Relaxed structures: Ag3Pt on amorphous HfO2

The learned potential PET-MAD made the oxide and the electrode by melting and quenching. DFT then relaxed the atoms toward forces of 0.1 eV/Å.

A periodic stack of oxide and electrode (Ag55Hf42O84Pt18), relaxed in r2SCAN:
199
Lattice="10.5 0 0 0 10.5 0 0 0 27.1347" pbc="T T T"
Hf 5.064 10.194 0.049
Hf 6.474 3.963 0.077
Hf 1.716 1.338 0.332
O 8.322 5.166 0.618
Hf 0.387 8.495 0.65
Hf 8.224 1.166 0.755
O 10.194 1.969 0.772
O 6.219 2.111 0.972
O 1.618 9.997 1.252
O 0.393 4.537 1.392
O 9.363 9.786 1.431
O 6.766 10.256 1.524
O 1.94 7.519 1.558
O 7.378 7.269 1.742
O 4.349 9.354 1.795
O 2.878 5.176 1.865
O 6.102 4.611 2.004
O 10.071 7.218 2.106
O 1.814 2.146 2.213
O 8.297 2.933 2.232
Hf 10.342 3.004 2.707
Hf 7.88 5.359 2.679
Hf 1.244 5.87 2.761
Hf 8.627 8.494 2.804
Hf 2.671 8.977 2.832
O 4.456 1.277 3.002
Hf 5.985 2.806 2.998
Hf 5.685 10.162 3.25
O 9.707 4.863 3.588
Hf 2.793 2.179 3.935
O 1.945 0.035 3.956
O 6.837 1.306 4.045
O 1.513 3.868 4.044
O 9.767 1.699 4.138
O 1.788 7.477 4.066
O 7.262 9.217 4.137
O 8.14 6.746 4.195
O 4.492 3.359 4.316
O 4.346 8.951 4.323
O 7.236 4.085 4.481
O 9.935 9.028 4.457
Hf 0.295 0.304 5.154
O 5.136 6.078 5.213
Hf 8.001 2.228 5.486
Hf 9.022 5.498 5.551
O 1.64 1.872 5.713
O 0.557 5.695 5.769
Hf 0.932 7.737 5.875
Hf 4.7 7.783 5.944
Hf 8.142 8.953 5.943
O 9.482 3.547 6.119
Hf 5.173 4.285 6.065
O 8.732 0.38 6.195
Hf 1.26 3.843 6.331
O 3.236 4.069 6.545
O 9.333 7.387 6.478
O 6.406 2.644 6.596
O 2.818 7.674 6.608
O 6.346 8.678 6.652
O 0.799 9.596 6.688
Ag 2.827 0.385 7.282
Ag 5.5 0.855 8.107
Pt 5.942 5.829 8.405
Ag 2.155 6.467 8.416
Ag 8.511 5.143 8.626
Ag 3.21 2.73 8.666
Pt 0.743 4.162 8.961
Ag 0.801 1.369 9.078
Ag 8.748 2.423 9.064
Ag 0.76 9.042 9.076
Ag 3.7 9.346 9.247
Ag 6.019 3.331 9.372
Ag 8.696 10.174 9.657
Ag 3.759 5.01 10.017
Pt 10.44 6.514 10.067
Ag 7.83 7.511 10.071
Pt 6.116 9.845 10.402
Pt 5.131 7.346 10.484
Pt 4.4 1.317 10.676
Ag 2.415 7.571 10.947
Ag 9.479 4.059 11.194
Ag 2.051 0.012 11.281
Ag 1.849 2.997 11.307
Ag 7.152 1.889 11.41
Ag 9.935 1.302 11.519
Ag 6.583 5.176 11.574
Ag 10.411 8.763 11.757
Pt 4.43 3.423 12.202
Ag 1.181 5.607 12.483
Ag 8.957 6.42 12.474
Ag 7.792 9.311 12.474
Pt 4.029 6.07 12.611
Ag 4.98 8.829 12.811
Ag 5.466 1.11 13.466
Ag 2.289 8.731 13.493
Ag 2.739 1.423 13.568
Pt 8.001 3.831 13.558
Ag 0.219 3.112 13.745
Pt 0.29 0.188 13.844
Pt 8.336 1.181 13.855
Pt 2.782 4.177 14.244
Ag 6.922 6.913 14.216
Ag 5.511 4.416 14.49
Ag 9.57 8.301 14.489
Pt 4.312 7.151 15.007
Ag 1.567 6.652 15.139
Ag 6.744 9.637 15.091
Ag 9.292 5.624 15.209
Ag 3.962 9.943 15.42
Ag 6.634 2.173 15.786
Pt 3.91 2.266 15.956
Pt 1.199 9.377 15.999
Ag 9.165 2.932 16.11
Ag 1.191 1.596 16.154
Ag 9.062 0.046 16.32
Ag 1.052 4.328 16.465
Pt 3.758 5.019 16.674
Ag 6.613 5.458 16.783
Pt 8.213 7.75 16.823
Pt 5.637 8.108 17.124
Ag 2.97 7.813 17.454
Ag 5.504 0.391 17.617
Ag 0.206 7.533 17.693
Ag 2.802 0.084 17.961
Ag 9.168 5.189 17.968
Ag 5.527 3.253 18.112
Ag 7.927 1.725 18.387
Ag 2.779 2.862 18.399
Ag 0.11 10.368 18.526
Ag -0.001 2.783 18.641
Ag 1.931 5.534 18.752
Ag 7.63 9.492 18.752
Ag 4.771 6.088 18.925
O 7.637 5.284 19.783
O 3.107 2.025 20.576
O 0.86 6.287 20.671
Hf 7.528 7.035 20.682
O 5.545 7.217 20.831
O 7.94 1.659 20.997
O 9.82 3.801 20.952
O 9.197 8.183 21.021
Hf 2.398 0.226 21.081
O 2.628 8.647 21.123
O 0.375 10.152 21.083
Hf 7.857 3.762 21.182
O 7.001 9.667 21.19
O 5.741 3.077 21.27
O 4.455 10.354 21.261
Hf 0.683 8.073 21.459
Hf 0.922 4.597 21.735
Hf 6.103 1.004 21.772
O 3.059 4.969 21.817
Hf 8.864 10.247 21.9
Hf 4.582 8.483 21.958
Hf 3.834 3.106 22.06
O 7.724 5.869 22.263
O 1.623 2.807 22.478
O 2.188 0.192 23.116
O 9.738 1.153 23.248
O 4.716 1.681 23.244
O 7.961 3.579 23.193
O 7.281 0.695 23.38
O 0.782 8.137 23.445
O 0.988 5.535 23.501
O 8.81 9.13 23.519
O 3.403 7.74 23.581
O 5.604 8.955 23.65
O 5.187 5.892 23.675
Hf 3.126 5.609 23.796
Hf 0.903 1.725 23.987
Hf 7.111 5.306 24.109
O 3.452 3.659 24.178
Hf 8.252 2.131 24.622
Hf 2.224 9.249 24.648
O 7.22 7.349 24.712
Hf 7.322 9.539 24.722
Hf 10.459 6.851 24.934
O 10.126 2.94 24.974
O 6.367 3.374 25.055
Hf 5.054 7.48 25.144
Hf 4.649 2.285 25.26
O 8.885 5.473 25.261
O 1.331 0.436 25.561
O 5.872 0.664 25.589
O 3.453 6.189 25.737
O 1.232 8.154 25.946
O 3.855 9.081 25.863
O 8.389 0.42 25.956
O 0.827 5.603 26.216
O 6.14 5.797 26.232
O 9.353 7.911 26.389
O 6.296 8.619 26.505
O 8.196 2.903 26.592
O 1.667 3.182 26.573
Hf 10.032 4.047 26.719
O 3.658 1.179 26.825
O 4.43 3.748 26.803
Hf 7.681 6.962 26.875
Hf 2.733 4.828 27.103

A periodic stack of oxide and electrode (Ag55Hf42O84Pt18), relaxed in r2SCAN:
199
Lattice="10.5 0 0 0 10.5 0 0 0 27.0225" pbc="T T T"
O 7.405 0.617 0.017
O 3.898 3.521 0.084
Hf 3.262 1.531 0.179
O 10.1 10.385 0.209
O 1.974 5.617 0.435
O 8.94 3.042 0.451
Hf 6.303 6.664 0.541
Hf 6.945 2.522 0.587
Hf 5.827 9.998 0.569
O 1.778 8.208 0.852
O 4.679 8.279 0.874
O 4.511 5.845 1.015
O 7.315 8.488 1.031
O 5.153 1.461 1.302
O 9.874 7.912 1.31
O 10.204 5.02 1.386
Hf 0.287 3.081 1.498
O 2.577 0.257 1.614
O 7.762 5.906 1.827
Hf 0.582 9.684 1.779
Hf 0.882 6.571 1.998
O 2.315 2.909 2.07
Hf 4.065 4.171 2.116
O 6.03 3.715 2.171
O 0.27 1.288 2.432
O 7.634 1.884 2.571
O 5.829 9.997 2.625
Hf 8.286 7.864 2.794
O 9.206 9.797 2.84
O 2.714 7.299 2.984
Hf 4.403 8.58 3.156
O 6.05 7.473 3.309
Hf 7.658 4.258 3.392
Hf 2.44 1.224 3.465
Hf 5.872 1.375 3.512
O 1.403 5.154 3.545
O 9.555 3.334 3.648
O 9.976 7.015 3.645
O 4.119 2.513 3.727
Hf 9.142 1.065 3.768
O 1.39 9.828 3.796
O 4.259 5.121 3.864
O 4.055 10.493 4.282
O 7.736 5.818 4.581
O 6.466 3.285 4.674
O 8.014 8.375 4.747
O 7.316 0.622 4.826
Hf 2.798 6.331 4.782
O 1.31 2.032 4.854
Hf 0.77 3.923 4.987
O 4.173 7.821 5.069
Hf 6.201 7.109 5.428
O 9.745 0.279 5.533
Hf 4.616 3.74 5.483
Hf 9.425 6.815 5.652
O 1.244 7.369 5.656
Hf 0.895 9.417 5.707
O 2.587 4.464 5.778
O 10.063 4.969 6.144
Hf 8.046 9.717 6.228
O 4.6 1.848 6.315
O 5.241 5.507 6.256
O 6.001 9.177 6.264
Hf 4.366 10.406 6.371
O 9.772 8.588 6.671
O 2.469 9.996 6.67
O 7.688 7.122 6.823
Ag 2.005 6.497 8.193
Ag 7.518 5.615 8.394
Ag 10.252 4.875 8.489
Ag 4.53 5.215 8.495
Ag 6.674 0.741 8.882
Ag 4.032 2.306 8.898
Ag 9.21 2.414 8.976
Ag 6.395 8.499 8.981
Ag 1.345 1.196 9.275
Ag 9.204 10.201 9.288
Ag 4.102 10.073 9.37
Ag 6.573 3.394 9.591
Ag 1.032 8.665 9.699
Pt 2.081 4.107 9.76
Ag 8.82 7.564 10.161
Ag 6.144 6.288 10.639
Pt 3.235 6.582 10.653
Pt 0.588 6.116 10.77
Ag 8.58 4.881 10.873
Pt 4.397 4.182 11.07
Ag 5.319 1.425 11.422
Pt 8.104 1.812 11.384
Pt 0.158 3.281 11.381
Ag 7.294 9.686 11.379
Pt 2.681 2.12 11.521
Pt 4.876 8.5 11.538
Ag 2.528 9.894 11.576
Ag 0.076 0.56 11.692
Ag 0.038 8.247 12.374
Ag 6.678 3.911 12.538
Ag 2.179 5.023 12.856
Ag 7.674 7.251 12.887
Ag 5.047 6.064 13.212
Ag 2.848 7.773 13.317
Ag 9.956 5.56 13.395
Pt 9.07 2.893 13.637
Ag 8.7 10.435 13.59
Ag 3.709 0.587 13.714
Ag 4.197 3.301 13.723
Ag 1.264 2.433 13.828
Ag 6.51 1.54 14.007
Ag 5.754 9.286 14.027
Pt 1.15 10.029 14.14
Ag 7.533 4.93 14.927
Ag 9.53 8.262 14.979
Ag 1.336 6.658 15.377
Ag 6.991 7.487 15.622
Ag 9.964 1.131 15.702
Pt 3.257 9.079 15.707
Ag 2.393 4.065 15.818
Ag 4.237 6.449 15.767
Pt 10.072 4.042 15.868
Pt 2.245 1.144 16.041
Pt 5.235 3.858 16.158
Pt 7.51 10.163 16.177
Ag 5.029 0.896 16.325
Ag 7.67 2.451 16.387
Pt 0.736 9.367 16.768
Ag 9.59 6.494 17.092
Ag 5.242 8.45 17.552
Ag 6.839 5.713 17.68
Pt 0.737 2.433 17.843
Ag 2.516 7.489 17.876
Ag 3.539 2.646 18.001
Ag 1.249 5.071 18.235
Ag 3.101 10.214 18.24
Ag 9.364 0.372 18.305
Pt 9.06 4.065 18.339
Ag 4.128 5.333 18.346
Ag 7.966 8.385 18.271
Ag 6.225 3.149 18.625
Ag 6.47 0.263 18.696
Ag 0.194 8.313 19.15
O 2.946 0.647 20.27
Hf 1.439 1.95 20.271
O 7.678 3.876 20.325
O 0.196 6.48 20.477
O 7.892 7.478 20.49
Hf 8.761 5.679 20.605
O 5.91 9.801 20.852
O 2.132 3.605 21.14
O 10.329 1.498 21.212
Hf 4.418 0.386 21.61
O 5.043 2.44 21.63
Hf 1.399 5.513 21.785
Hf 7.324 8.773 21.916
O 9.443 9.388 21.956
Hf 6.772 3.55 22.055
O 9.968 4.8 22.068
O 7.424 5.444 22.307
O 3.428 5.611 22.257
O 3.485 9.16 22.592
Hf 9.423 0.774 22.787
Hf 3.471 3.356 22.806
O 7.468 0.133 22.889
O 2.914 1.384 22.879
O 8.243 2.628 22.98
O 1.487 7.188 22.998
O 5.79 7.6 23.003
Hf 3.738 7.288 23.381
O 5.379 4.236 23.534
O 8.464 7.705 23.489
Hf 10.454 8.383 23.486
O 5.116 0.381 23.64
O 1.461 4.315 23.626
Hf 9.738 3.959 23.826
O 0.726 10.235 23.79
Hf 7.125 6.435 24.132
O 10.393 2.15 24.196
Hf 3.314 10.329 24.335
Hf 6.75 0.523 24.815
O 3.419 3.099 24.833
O 8.127 4.734 24.781
O 8.885 0.083 24.94
O 3.338 8.376 25.12
O 3.242 5.82 25.186
O 10.264 8.236 25.42
Hf 5.156 4.201 25.528
Hf 0.272 0.794 25.567
O 6.274 2.443 25.609
O 10.457 4.784 25.634
O 5.625 6.311 25.579
O 6.71 9.183 25.649
Hf 1.956 4.363 25.672
O 2.169 0.394 25.894
O 4.576 0.302 26.134
O 8.053 6.88 26.218
Hf 8.712 8.937 26.434
O 1.191 2.538 26.758
Hf 8.82 5.079 26.815
O 6.758 4.545 26.944
Hf 3.2 7.201 26.857

A periodic stack of oxide and electrode (Ag55Hf42O84Pt18), relaxed in r2SCAN:
199
Lattice="10.5 0 0 0 10.5 0 0 0 27.186" pbc="T T T"
O 4.92 4.244 0
Hf 0.755 0.878 0.092
O 8.24 1.126 0.535
O 10.346 9.587 0.469
Hf 4.214 6.158 0.597
O 8.666 7.742 0.587
O 2.45 7.927 0.62
O 6.729 9.52 0.627
Hf 7.282 4.204 0.731
O 6.495 6.002 0.784
Hf 3.311 3.329 1.123
O 5.031 1.892 1.181
Hf 0.293 7.743 1.171
O 2.044 0.049 1.585
O 1.345 3.936 1.733
O 9.216 3.871 1.673
Hf 6.943 7.801 1.705
O 4.882 7.755 1.8
Hf 3.655 9.392 1.854
O 0.105 1.402 1.996
O 3.814 5.084 2.23
Hf 8.698 1.838 2.434
O 10.076 6.35 2.48
O 6.976 3.286 2.56
O 0.14 8.699 3.034
O 3.486 2.711 3.064
O 4.483 0.092 3.184
O 7.165 0.792 3.232
Hf 5.421 1.949 3.222
O 7.934 8.676 3.18
Hf 0.862 0.016 3.309
Hf 0.095 4.504 3.323
O 6.803 6.2 3.551
O 2.674 8.906 3.708
O 1.705 5.806 3.977
O 9.158 3.051 4.144
O 9.56 0.533 4.203
Hf 3.296 4.493 4.192
Hf 9.366 7.432 4.246
O 5.421 3.626 4.535
O 1.419 3.442 4.6
Hf 7.467 4.356 4.565
O 9.229 5.462 4.693
O 1.984 0.701 4.845
Hf 7.217 9.892 4.78
O 4.033 6.317 5.005
Hf 2.276 7.484 5.027
O 5.475 8.931 5.085
O 5.587 1.026 5.222
Hf 5.991 6.946 5.169
Hf 3.849 10.23 5.23
O 0.359 7.762 5.543
O 7.845 7.989 5.537
Hf 9.058 1.734 5.818
Hf 1.979 2.285 6.134
O 7.421 2.913 6.058
O 3.501 3.68 6.147
O 6.686 5.43 6.167
O 8.012 0.19 6.406
O 3.105 8.744 6.368
Hf 5.257 2.626 6.48
O 3.65 1.189 6.72
O 0.169 2.008 6.884
Ag 0.09 6.895 7.546
Ag 7.789 6.28 8.074
Ag 3.53 8.005 8.494
Ag 7.003 0.095 8.752
Ag 8.114 3.544 8.805
Ag 5.083 5.442 8.818
Ag 2.223 5.389 8.864
Ag 4.302 0.236 9.142
Pt 5.643 2.651 9.082
Ag 0.335 3.088 9.063
Ag 1.444 0.286 9.317
Ag 2.962 2.76 9.449
Ag 9.031 8.464 9.423
Pt 9.931 5.604 9.744
Ag 6.077 8.022 9.746
Ag 9.148 1.054 10.083
Ag 1.228 7.647 10.065
Ag 7.267 5.528 10.767
Pt 3.793 6.871 11.029
Pt 3.079 9.46 11.162
Ag 4.523 4.246 11.26
Pt 9.252 3.558 11.353
Ag 1.561 4.588 11.503
Ag 0.171 9.668 11.469
Ag 5.904 10.137 11.56
Ag 1.063 1.85 11.684
Ag 6.771 2.315 11.707
Ag 3.886 1.578 11.86
Ag 7.987 8.137 11.946
Ag 9.96 6.159 12.52
Ag 9.006 0.895 12.928
Ag 1.768 7.78 13.018
Ag 5.829 6.42 13.055
Pt 7.75 4.433 13.358
Ag 3.214 5.563 13.497
Ag 4.38 8.659 13.592
Ag 2.12 0.082 13.707
Ag 10.288 3.312 13.849
Ag 5.178 3.486 13.807
Pt 2.448 2.913 13.902
Pt 9.921 8.854 13.89
Ag 7.155 9.633 14.123
Pt 4.952 0.822 14.315
Pt 8.182 6.8 14.53
Ag 7.442 2.092 14.87
Ag 0.51 6.266 15.269
Ag 10.317 0.761 15.503
Pt 6.213 5.082 15.783
Pt 3.591 7.002 15.8
Ag 8.832 4.364 15.912
Ag 1.43 8.866 15.883
Pt 3.534 4.295 15.969
Pt 6.168 7.815 15.988
Ag 2.726 1.438 16.241
Pt 0.96 3.499 16.328
Pt 8.877 8.692 16.257
Ag 4.135 9.639 16.285
Ag 6.815 0.079 16.704
Ag 5.382 2.444 16.811
Pt 2.046 5.718 17.646
Ag 9.352 2.133 17.765
Ag 7.913 6.608 17.785
Ag 4.925 5.974 18.048
Ag 1.016 0.041 18.096
Ag 0.107 7.659 18.118
Pt 10.13 4.857 18.233
Ag 7.259 4.017 18.251
Ag 2.906 8.276 18.378
Ag 3.136 3.269 18.516
Ag 5.852 8.718 18.607
Ag 8.741 9.829 18.633
Ag 4.066 0.497 18.655
Ag 6.866 1.355 19.1
O 0.796 0.498 20.407
Hf 1.018 5.367 20.525
O 3.56 2.091 20.606
O 2.975 5.404 20.567
O 0.038 7.158 20.705
O 8.613 9.027 20.911
Hf 0.19 9.226 21.194
O 0.869 3.424 21.282
O 4.374 7.981 21.299
O 7.276 1.652 21.393
Hf 4.633 5.968 21.424
O 5.69 4.103 21.458
Hf 1.851 1.677 21.588
Hf 5.299 2.042 21.82
O 9.106 4.93 21.8
O 5.588 10.463 21.98
Hf 8.768 7.035 22.135
O 6.692 6.323 22.216
Hf 7.733 10.267 22.21
Hf 3.922 9.495 22.437
O 1.838 9.752 22.449
O 9.681 0.012 22.803
Hf 7.298 4.375 22.827
O 1.33 5.519 22.802
O 10.273 8.104 22.902
O 3.548 1.208 22.978
Hf 0.055 3.968 23.195
O 7.304 8.537 23.162
O 4.086 6.136 23.302
O 1.153 2.201 23.528
O 6.096 2.755 23.56
O 8.765 3.166 23.908
O 8.749 6.07 23.925
Hf 5.947 7.26 24.147
O 4.499 8.876 24.211
Hf 0.33 9.482 24.266
O 6.353 5.173 24.534
O 3.388 3.793 24.594
Hf 2.391 5.75 24.556
Hf 2.748 1.837 24.813
O 1.789 7.749 24.797
O 0.758 4.528 25.04
Hf 5.283 3.602 25.231
O 7.332 0.379 25.424
O 9.554 8.42 25.353
O 1.969 10.406 25.446
O 4.642 1.611 25.526
O 9.906 0.419 25.565
Hf 8.613 2.07 25.611
O 7.041 7.665 25.724
Hf 8.748 6.578 25.844
O 4.242 6.894 25.827
Hf 3.208 8.67 25.883
O 6.845 2.795 26.429
O 8.676 4.654 26.509
O 10.261 2.563 26.652
Hf 8.488 9.597 26.665
Hf 5.874 0.749 26.928
O 2.309 2.219 26.858
O 2.513 5.106 26.946
O 0.098 6.393 26.873
Hf 0.438 4.422 27.13
O 4.265 9.918 27.131

A periodic stack of oxide and electrode (Ag55Hf42O84Pt18), relaxed in r2SCAN:
199
Lattice="10.5 0 0 0 10.5 0 0 0 27.3502" pbc="T T T"
Hf 3.179 9.353 0.004
Hf 5.624 2.022 0.099
Hf 8.293 4.803 0.145
Hf 8.646 9.12 0.085
Hf 5.591 6.938 0.559
O 1.881 0.33 0.748
O 4.462 0.5 0.781
O 1.421 5.281 1.006
O 9.739 7.571 0.981
O 6.918 8.603 1.042
O 1.828 8.064 1.223
O 7.019 1.085 1.331
O 5.035 3.435 1.392
O 7.039 5.716 1.533
O 4.381 8.584 1.489
O 2.596 3.093 1.738
O 10.432 2.229 1.813
O 9.423 4.789 1.788
O 9.582 10.044 1.77
O 4.093 6.104 2.033
Hf 5.826 10.025 2.295
Hf 2.852 1.085 2.395
Hf 0.729 4.051 2.477
Hf 8.639 1.431 2.622
Hf 0.056 8.358 2.667
Hf 4.338 4.271 3.025
Hf 3.195 7.771 2.968
O 7.779 3.14 3.145
O 4.51 0.651 3.29
O 2.003 9.72 3.253
Hf 7.992 5.162 3.369
O 1.356 6.892 3.494
O 9.094 7.084 3.499
O 7.433 10.481 3.619
O 5.144 8.676 3.808
O 2.363 4.463 3.878
O 5.855 5.256 3.929
O 2.004 1.772 4.1
O 10.001 4.194 4.242
O 9.617 1.256 4.548
O 10.236 9.162 4.632
O 4.629 2.988 4.661
Hf 1.2 0.069 5.025
O 3.323 7.445 4.993
Hf 1.87 6.003 5.32
O 7.759 5.943 5.404
Hf 7.953 0.186 5.509
Hf 9.133 7.452 5.478
Hf 4.586 9.127 5.647
Hf 2.695 3.033 5.699
Hf 9.908 2.963 5.832
Hf 5.591 5.777 5.886
O 5.93 0.274 5.955
O 3.622 5.063 6.041
O 2.79 9.966 6.007
O 7.888 2.152 6.191
O 0.954 1.718 6.338
Hf 5.695 2.404 6.253
O 1.144 4.216 6.296
O 0.312 6.847 6.254
O 8.156 8.939 6.383
O 5.444 7.636 6.66
O 3.899 2.181 7.041
O 6.088 4.234 6.99
Ag 3.248 0.078 8.675
Ag 6.06 0.589 8.824
Ag 8.8 1.531 8.758
Ag 1.019 2.354 8.768
Ag 9.303 4.326 8.762
Ag 1.685 5.13 8.772
Ag 10.122 7.117 8.815
Ag 8.175 9.198 8.801
Ag 0.37 10 8.779
Ag 2.343 7.907 8.861
Ag 5.232 8.232 8.883
Ag 6.295 5.312 9.02
Ag 4.375 1.554 10.865
Ag 7.153 2.247 10.938
Ag 1.637 0.775 10.995
Pt 10.002 2.832 11.034
Pt 2.338 3.568 10.987
Pt 9.245 0.05 11.084
Ag 0.155 5.619 11.127
Ag 2.978 6.315 11.076
Pt 3.694 9.061 11.062
Ag 6.484 9.677 11.108
Pt 5.004 4.26 11.183
Ag 7.889 4.977 11.213
Pt 5.701 6.915 11.246
Ag 8.54 7.722 11.241
Ag 0.774 8.507 11.181
Ag 4.838 10.444 13.229
Ag 7.659 0.537 13.297
Ag 0.015 1.305 13.302
Ag 2.851 2.081 13.282
Ag 0.799 4.09 13.339
Ag 2.077 9.755 13.339
Ag 5.634 2.703 13.35
Ag 8.522 3.34 13.369
Pt 4.094 7.717 13.436
Ag 3.547 4.879 13.5
Ag 6.342 5.508 13.539
Ag 1.344 6.951 13.453
Pt 9.172 6.206 13.565
Ag 6.896 8.245 13.618
Ag 9.618 9.059 13.8
Pt 3.404 0.59 15.546
Pt 6.069 1.024 15.502
Pt 0.735 0.055 15.627
Pt 8.832 1.496 15.591
Ag 6.944 3.808 15.635
Pt 1.52 2.624 15.655
Ag 9.745 4.445 15.669
Pt 2.503 8.165 15.691
Pt 5.096 8.926 15.735
Ag 1.959 5.401 15.753
Ag 4.186 3.3 15.867
Ag 4.727 6.174 15.858
Ag 7.638 6.606 15.92
Pt 10.367 7.413 15.862
Pt 7.736 9.473 16.106
Ag 7.137 2.116 17.735
Ag 10.228 2.551 17.736
Pt 0.916 9.255 17.827
Ag 5.085 0.258 17.984
Ag 2.338 1.146 18.02
Ag 6.192 7.829 18.012
Ag 9.089 0.147 18.152
Ag 2.053 3.977 18.166
Ag 1.414 6.647 18.239
Ag 8.979 7.883 18.163
Ag 3.53 8.548 18.239
Ag 6.766 5.008 18.27
Ag 9.558 5.188 18.309
Ag 4.123 5.824 18.618
Ag 4.652 3.041 18.662
Ag 8.424 3.076 19.784
Hf 0.987 9.77 20.38
O 0.339 7.937 20.68
O 1.297 1.435 20.9
O 6.872 8.739 21.061
O 2.895 9.688 21.107
O 4.973 0.643 21.258
O 4.046 3.247 21.283
O 8.873 5.893 21.441
O 9.898 10.431 21.535
O 9.726 3.164 21.612
Hf 3.129 1.339 21.663
O 6.635 4.294 21.655
O 5.074 6.953 21.75
O 7.435 1.435 21.755
Hf 4.827 9.137 21.796
Hf 3.941 5.221 21.889
O 2.078 5.726 21.938
Hf 7.174 6.878 21.856
Hf 0.345 6.665 22.16
Hf 5.834 2.468 22.263
Hf 8.044 10.087 22.273
Hf 0.016 1.683 22.67
Hf 8.452 4.247 22.7
O 8.399 8.027 23.069
O 1.929 0.593 23.221
O 6.207 9.815 23.251
O 4.177 1.849 23.445
O 0.892 8.086 23.391
O 3.912 8.91 23.612
O 4.471 4.848 23.727
O 1.402 3 23.817
O 9.941 5.523 23.754
O 7.147 5.843 23.778
O 8.925 0.607 23.854
O 6.811 3.103 24.024
O 9.377 3.026 24.099
Hf 2.037 9.327 24.315
Hf 2.757 1.839 24.918
Hf 8.457 7.157 24.94
Hf 5.526 9.633 25.109
Hf 0.316 4.17 25.181
Hf 5.821 4.703 25.151
Hf 8.185 1.835 25.321
O 1.124 0.534 25.522
O 3.622 0.005 25.61
O 7.378 8.728 25.642
O 6.367 0.875 25.806
O 1.801 5.428 25.899
O 9.867 8.188 25.977
O 4.214 2.948 26.095
O 2.038 8.281 26.052
O 9.655 5.664 26.285
O 7.074 6.131 26.319
O 4.826 8.275 26.45
O 1.653 2.901 26.464
O 9.579 3.049 26.552
O 7.004 3.424 26.603
O 9.067 0.525 26.698
O 4.619 5.475 26.73
Hf 0.793 6.963 27.044
Hf 0.36 1.369 27.206
Hf 2.97 4.334 27.289
